Relaxed structures from a DFT study of CH2CCCHCHC adsorbed on Ni/Si-terminated NiSi(111)

They can include metastable forms and reference structures, such as a clean host or a free molecule. Learned potentials proposed many of the starting structures, and made any amorphous part.

A slab (C6H4Ni42Si48), relaxed in rev-vdW-DF2 with the first 51 atoms held:
100
Lattice="12.2077 0 0 -3.6401 9.4845 0 0 0 25" pbc="T T F"
Si 10.925 0.632 6
Si 5.643 3.794 6
Si 0.36 6.955 6
Ni 10.224 2.833 6.214
Ni 4.942 5.995 6.214
Ni -0.341 9.156 6.214
Si 5.426 0.475 6.349
Si 0.144 3.637 6.349
Si 7.069 6.798 6.349
Si 1.746 1.488 6.425
Si 8.671 4.65 6.425
Si 3.389 7.811 6.425
Ni 3.874 2.291 6.56
Ni -1.409 5.453 6.56
Ni 5.516 8.614 6.56
Si 8.455 1.331 6.774
Si 3.172 4.492 6.774
Si -2.11 7.654 6.774
Ni 6.365 2.25 7.511
Ni 1.083 5.412 7.511
Ni 8.008 8.573 7.511
Ni -0.119 1.743 7.78
Ni 6.806 4.905 7.78
Ni 1.523 8.066 7.78
Si 9.998 2.662 8.517
Si 4.716 5.824 8.517
Si -0.567 8.985 8.517
Ni 2.372 1.702 8.731
Ni 9.297 4.863 8.731
Ni 4.015 8.025 8.731
Si 6.102 0.357 8.942
Si 4.499 2.505 8.866
Si 0.82 3.518 8.942
Si -0.783 5.667 8.866
Si 7.745 6.68 8.942
Si 6.142 8.828 8.866
Ni 8.229 1.16 9.077
Ni 2.947 4.321 9.077
Ni -2.336 7.483 9.077
Si 0.603 0.2 9.291
Si 7.528 3.361 9.291
Si 2.246 6.522 9.291
Ni 10.721 1.119 10.028
Ni 5.438 4.28 10.028
Ni 0.156 7.441 10.028
Ni 4.236 0.612 10.296
Ni -1.046 3.773 10.296
Ni 5.879 6.934 10.296
Si 2.147 1.531 11.033
Si 9.072 4.692 11.033
Si 3.789 7.854 11.033
Ni 1.468 3.714 11.197
Ni 6.706 0.572 11.264
Ni 8.347 6.892 11.323
Si 8.855 1.307 11.424
Si 3.591 4.528 11.409
Si -0.058 5.521 11.444
Si -1.72 7.678 11.4
Si 5.171 2.385 11.461
Si 6.831 8.696 11.524
Ni 0.406 0.035 11.611
Ni 7.315 3.169 11.585
Ni 2.034 6.335 11.571
Si -0.309 2.241 11.774
Si 6.571 5.37 11.787
Si 1.346 8.55 11.784
Ni 9.768 3.097 12.518
Ni 4.473 6.317 12.567
Ni -0.799 9.465 12.582
Ni -1.952 5.67 12.716
Ni 3.279 2.645 12.808
Ni 4.941 8.931 12.907
Si 1.268 3.496 13.596
Si 6.492 0.254 13.676
Ni 5.735 2.525 13.676
Ni 0.409 5.703 13.715
Si 8.275 6.458 13.708
Ni 7.496 8.836 13.755
Ni -0.519 1.918 13.946
Si 7.874 3.189 13.943
Si 2.541 6.393 13.938
Si -1.142 7.501 13.902
Si 4.224 4.399 14.026
Ni 6.45 5.024 14.002
Ni 1.073 8.201 13.961
Si 1.101 0.293 14.094
Si 9.53 1.228 14.052
Si -1.112 4.087 14.241
Si 5.87 7.231 14.187
Si 4.12 1.013 14.273
C 9.197 7.785 14.727
C 1.972 0.409 15.784
C 3.187 1.182 15.926
C -2.956 7.916 16.149
C -2.142 8.939 16.677
H 8.717 7.221 16.805
C 3.604 1.897 16.991
H 4.575 2.398 16.995
H -1.83 8.926 17.727
H 2.972 2.026 17.874

A slab (C6H4Ni42Si48), relaxed in rev-vdW-DF2 with the first 51 atoms held:
100
Lattice="12.2077 0 0 -3.6401 9.4845 0 0 0 25" pbc="T T F"
Si 10.925 0.632 6
Si 5.643 3.794 6
Si 0.36 6.955 6
Ni 10.224 2.833 6.214
Ni 4.942 5.995 6.214
Ni -0.341 9.156 6.214
Si 5.426 0.475 6.349
Si 0.144 3.637 6.349
Si 7.069 6.798 6.349
Si 1.746 1.488 6.425
Si 8.671 4.65 6.425
Si 3.389 7.811 6.425
Ni 3.874 2.291 6.56
Ni -1.409 5.453 6.56
Ni 5.516 8.614 6.56
Si 8.455 1.331 6.774
Si 3.172 4.492 6.774
Si -2.11 7.654 6.774
Ni 6.365 2.25 7.511
Ni 1.083 5.412 7.511
Ni 8.008 8.573 7.511
Ni -0.119 1.743 7.78
Ni 6.806 4.905 7.78
Ni 1.523 8.066 7.78
Si 9.998 2.662 8.517
Si 4.716 5.824 8.517
Si -0.567 8.985 8.517
Ni 2.372 1.702 8.731
Ni 9.297 4.863 8.731
Ni 4.015 8.025 8.731
Si 6.102 0.357 8.942
Si 4.499 2.505 8.866
Si 0.82 3.518 8.942
Si -0.783 5.667 8.866
Si 7.745 6.68 8.942
Si 6.142 8.828 8.866
Ni 8.229 1.16 9.077
Ni 2.947 4.321 9.077
Ni -2.336 7.483 9.077
Si 0.603 0.2 9.291
Si 7.528 3.361 9.291
Si 2.246 6.522 9.291
Ni 10.721 1.119 10.028
Ni 5.438 4.28 10.028
Ni 0.156 7.441 10.028
Ni 4.236 0.612 10.296
Ni -1.046 3.773 10.296
Ni 5.879 6.934 10.296
Si 2.147 1.531 11.033
Si 9.072 4.692 11.033
Si 3.789 7.854 11.033
Ni 1.416 3.73 11.224
Ni 6.694 0.551 11.296
Ni 8.374 6.876 11.251
Si 8.847 1.361 11.387
Si 3.551 4.509 11.386
Si -1.693 7.683 11.426
Si 6.857 8.697 11.434
Si 5.172 2.377 11.473
Si -0.104 5.541 11.515
Ni 0.381 0.006 11.576
Ni 7.313 3.186 11.589
Ni 2.035 6.379 11.642
Si -0.328 2.228 11.805
Si 6.616 5.395 11.751
Si 1.249 8.549 11.876
Ni 4.494 6.263 12.508
Ni 2.8 0.011 12.578
Ni 9.752 3.157 12.578
Ni 4.976 8.885 12.678
Ni 3.253 2.617 12.814
Ni -1.986 5.827 12.872
Si 1.21 3.417 13.612
Si 6.695 0.336 13.656
Ni 5.777 2.544 13.711
Si 8.148 6.662 13.654
Ni 7.285 8.851 13.749
Ni 0.441 5.71 13.767
Si 0.853 0.073 13.947
Si 9.408 1.182 13.932
Si 7.916 3.506 13.93
Ni 6.359 5.091 13.917
Ni -0.602 1.892 14.006
Si 4.205 4.354 13.966
Si 2.625 6.167 14.09
Si -1.077 7.606 14.099
Ni 1.052 8.399 14.15
Si 4.105 1.056 14.211
Si -1.135 4.115 14.287
Si 5.676 7.29 14.261
C 7.636 1.778 14.734
C 3.379 7.409 15.297
C 2.869 8.727 15.271
C 4.646 7.13 15.98
C 7.364 1.393 16.118
H 4.8 6.109 16.349
C 6.835 0.16 16.366
H 4.979 7.887 16.702
H 7.61 2.073 16.941
H 3.051 9.296 17.394

A slab (C6H4Ni42Si48), relaxed in rev-vdW-DF2 with the first 51 atoms held:
100
Lattice="12.2077 0 0 -3.6401 9.4845 0 0 0 25" pbc="T T F"
Si 10.925 0.632 6
Si 5.643 3.794 6
Si 0.36 6.955 6
Ni 10.224 2.833 6.214
Ni 4.942 5.995 6.214
Ni -0.341 9.156 6.214
Si 5.426 0.475 6.349
Si 0.144 3.637 6.349
Si 7.069 6.798 6.349
Si 1.746 1.488 6.425
Si 8.671 4.65 6.425
Si 3.389 7.811 6.425
Ni 3.874 2.291 6.56
Ni -1.409 5.453 6.56
Ni 5.516 8.614 6.56
Si 8.455 1.331 6.774
Si 3.172 4.492 6.774
Si -2.11 7.654 6.774
Ni 6.365 2.25 7.511
Ni 1.083 5.412 7.511
Ni 8.008 8.573 7.511
Ni -0.119 1.743 7.78
Ni 6.806 4.905 7.78
Ni 1.523 8.066 7.78
Si 9.998 2.662 8.517
Si 4.716 5.824 8.517
Si -0.567 8.985 8.517
Ni 2.372 1.702 8.731
Ni 9.297 4.863 8.731
Ni 4.015 8.025 8.731
Si 6.102 0.357 8.942
Si 4.499 2.505 8.866
Si 0.82 3.518 8.942
Si -0.783 5.667 8.866
Si 7.745 6.68 8.942
Si 6.142 8.828 8.866
Ni 8.229 1.16 9.077
Ni 2.947 4.321 9.077
Ni -2.336 7.483 9.077
Si 0.603 0.2 9.291
Si 7.528 3.361 9.291
Si 2.246 6.522 9.291
Ni 10.721 1.119 10.028
Ni 5.438 4.28 10.028
Ni 0.156 7.441 10.028
Ni 4.236 0.612 10.296
Ni -1.046 3.773 10.296
Ni 5.879 6.934 10.296
Si 2.147 1.531 11.033
Si 9.072 4.692 11.033
Si 3.789 7.854 11.033
Ni 1.449 3.706 11.209
Ni 6.687 0.582 11.326
Si 8.832 1.351 11.376
Si 5.161 2.4 11.393
Si 3.573 4.513 11.374
Si -0.047 5.532 11.43
Ni 8.305 6.862 11.425
Si -1.704 7.664 11.402
Si 6.796 8.72 11.456
Ni 7.33 3.212 11.607
Ni 2.044 6.345 11.586
Ni -3.24 9.48 11.588
Si -0.305 2.209 11.786
Si 1.315 8.537 11.759
Si 6.521 5.364 11.898
Ni 9.795 3.092 12.556
Ni 4.451 6.303 12.575
Ni -0.835 9.436 12.635
Ni -1.917 5.698 12.685
Ni 3.271 2.615 12.84
Ni 4.892 8.964 12.847
Ni 5.741 2.55 13.524
Si 1.248 3.47 13.595
Ni 0.42 5.702 13.69
Ni 7.421 8.789 13.679
Si 6.593 0.15 13.904
Si 9.591 1.163 13.924
Si 8.018 3.511 13.892
Si 8.58 6.815 13.852
Ni 1.077 8.206 13.936
Si 0.944 0.138 13.972
Ni -0.493 1.881 13.996
Si 3.905 4.445 13.973
Si 2.509 6.476 13.956
Si -1.112 7.466 13.996
Si 4.134 0.981 14.231
Ni 6.009 5.098 14.238
Si 5.784 7.349 14.178
Si -1.074 4.099 14.295
C 8.008 5.229 14.72
C 6.219 1.497 15.232
C 6.871 2.769 15.24
C 7.209 5.137 15.9
C 4.902 1.236 15.976
C 6.492 3.911 16.066
H 4.502 2.117 16.498
H 4.91 0.364 16.643
H 7.091 5.953 16.619
H 5.809 3.793 16.912

A slab (C6H4Ni42Si48), relaxed in rev-vdW-DF2 with the first 51 atoms held:
100
Lattice="12.2077 0 0 -3.6401 9.4845 0 0 0 25" pbc="T T F"
Si 10.925 0.632 6
Si 5.643 3.794 6
Si 0.36 6.955 6
Ni 10.224 2.833 6.214
Ni 4.942 5.995 6.214
Ni -0.341 9.156 6.214
Si 5.426 0.475 6.349
Si 0.144 3.637 6.349
Si 7.069 6.798 6.349
Si 1.746 1.488 6.425
Si 8.671 4.65 6.425
Si 3.389 7.811 6.425
Ni 3.874 2.291 6.56
Ni -1.409 5.453 6.56
Ni 5.516 8.614 6.56
Si 8.455 1.331 6.774
Si 3.172 4.492 6.774
Si -2.11 7.654 6.774
Ni 6.365 2.25 7.511
Ni 1.083 5.412 7.511
Ni 8.008 8.573 7.511
Ni -0.119 1.743 7.78
Ni 6.806 4.905 7.78
Ni 1.523 8.066 7.78
Si 9.998 2.662 8.517
Si 4.716 5.824 8.517
Si -0.567 8.985 8.517
Ni 2.372 1.702 8.731
Ni 9.297 4.863 8.731
Ni 4.015 8.025 8.731
Si 6.102 0.357 8.942
Si 4.499 2.505 8.866
Si 0.82 3.518 8.942
Si -0.783 5.667 8.866
Si 7.745 6.68 8.942
Si 6.142 8.828 8.866
Ni 8.229 1.16 9.077
Ni 2.947 4.321 9.077
Ni -2.336 7.483 9.077
Si 0.603 0.2 9.291
Si 7.528 3.361 9.291
Si 2.246 6.522 9.291
Ni 10.721 1.119 10.028
Ni 5.438 4.28 10.028
Ni 0.156 7.441 10.028
Ni 4.236 0.612 10.296
Ni -1.046 3.773 10.296
Ni 5.879 6.934 10.296
Si 2.147 1.531 11.033
Si 9.072 4.692 11.033
Si 3.789 7.854 11.033
Ni 6.73 0.538 11.213
Ni 8.369 6.9 11.227
Si 8.862 1.337 11.397
Si 5.218 2.366 11.445
Ni 1.405 3.729 11.411
Si 3.565 4.528 11.377
Si -0.121 5.565 11.443
Si -1.707 7.682 11.399
Si 6.812 8.7 11.45
Ni 0.385 0.042 11.613
Ni 7.321 3.166 11.576
Ni 2.037 6.346 11.605
Si 6.635 5.394 11.783
Si 1.301 8.555 11.787
Si -0.365 2.213 11.886
Ni 4.505 6.31 12.528
Ni -0.811 9.464 12.548
Ni 9.726 3.125 12.582
Ni 3.339 2.555 12.734
Ni -2.006 5.797 12.823
Ni 4.91 8.91 12.833
Si 6.533 0.338 13.599
Si 8.184 6.594 13.619
Ni 7.346 8.789 13.648
Ni 5.708 2.537 13.718
Ni 0.454 5.813 13.662
Si 1.642 3.812 13.793
Si 4.309 4.368 13.869
Si 2.684 6.712 13.944
Si 9.289 1.19 14.042
Si 7.825 3.263 13.958
Ni 6.435 5.052 13.986
Si -1.093 7.581 14.043
Ni 1.092 8.289 13.991
Si -2.711 9.473 13.977
Ni 11.391 1.855 14.136
Si -0.995 4.12 14.05
Si 4.144 0.972 14.25
Si 5.819 7.233 14.29
C 2.776 5.055 14.86
C 0.858 1.422 15.246
C 1.668 2.626 15.237
C -0.22 1.342 16.146
C 2.778 4.519 16.191
H 11.487 0.394 16.349
C 2.232 3.245 16.369
H -0.378 2.138 16.881
H 3.23 5.068 17.022
H 2.265 2.741 17.34
